Relaxed surfaces of Mn3AuN (Pm-3m)

Miller indices refer to the conventional cell with roughly a = 4.0 Å. A slab's termination, or an adsorbate's site, needn't be the most stable one. Unless it was free, the lattice is the bulk crystal's, which may come from another functional.

A (211) slab (7 Au, 21 Mn and 7 N atoms, net moment 80.8 μB), relaxed in r2SCAN with the first 12 atoms held:
35
Lattice="5.6808 0 0 0 6.9575 0 0 0 25.7593" pbc="T T F"
Mn 1.42 2.319 11.24
Mn 4.261 2.319 11.24
N 0 1.16 12.06
Au 0 4.638 12.06
Mn 2.84 4.638 12.06
Mn 1.42 0 12.88
Mn 4.261 0 12.88
Mn 0 2.319 13.7
Au 2.84 2.319 13.7
N 2.84 5.798 13.7
Mn 1.42 4.638 14.52
Mn 4.261 4.638 14.52
Mn 0 4.343 7.197
Au 2.84 4.764 7.26
Mn 1.456 0.072 7.988
Mn 4.224 0.072 7.988
Mn 2.84 2.338 8.635
Au 0 2.268 8.788
N 0 5.798 8.771
Mn 1.402 4.654 9.633
Mn 4.278 4.654 9.633
Mn 0 0.001 10.418
Au 2.84 0.007 10.438
N 2.84 3.495 10.417
Au 0 0.038 15.316
Mn 2.84 0.065 15.324
N 0 3.46 15.358
Mn 1.44 2.339 16.199
Mn 4.241 2.339 16.199
Au 2.84 4.695 16.848
N 2.84 1.184 17.004
Mn 0 4.607 17.045
Mn 1.416 6.923 17.742
Mn 4.265 6.923 17.742
N 0 5.909 18.361
